Relaxed point defects in Y5Pr4Pt6 (R3)

Each is one defect in a periodic cell, named by the atoms that it adds and removes. Nearby atoms may have rearranged, and its site needn't be the most stable one. Unless it was free, the lattice is the bulk crystal's, which may come from another functional.

One interstitial H atom (HPr4Pt6Y5, net moment 0.5 μB), relaxed in r2SCAN with the lattice free:
16
Lattice="-4.416 2.5496 5.6294 -4.4161 -2.5496 -5.6294 0 -5.0992 5.6294" pbc="T T T"
Y -4.409 -2.555 -5.545
Y -4.409 -2.555 -2.203
Y -5.374 -4.505 1.333
Y -2.238 -2.415 1.333
Y -5.616 -0.745 1.333
Pt -2.824 -5.718 1.703
Pt -7.941 -2.347 1.703
Pt -2.463 0.399 1.703
H -4.409 -2.555 2.6
Pt -6.257 -5.543 4.099
Pt -0.898 -2.661 4.099
Pt -6.073 0.539 4.099
Pr -3.253 -4.439 4.46
Pr -6.619 -2.614 4.46
Pr -3.356 -0.612 4.46
Pr -4.409 -2.555 7.941
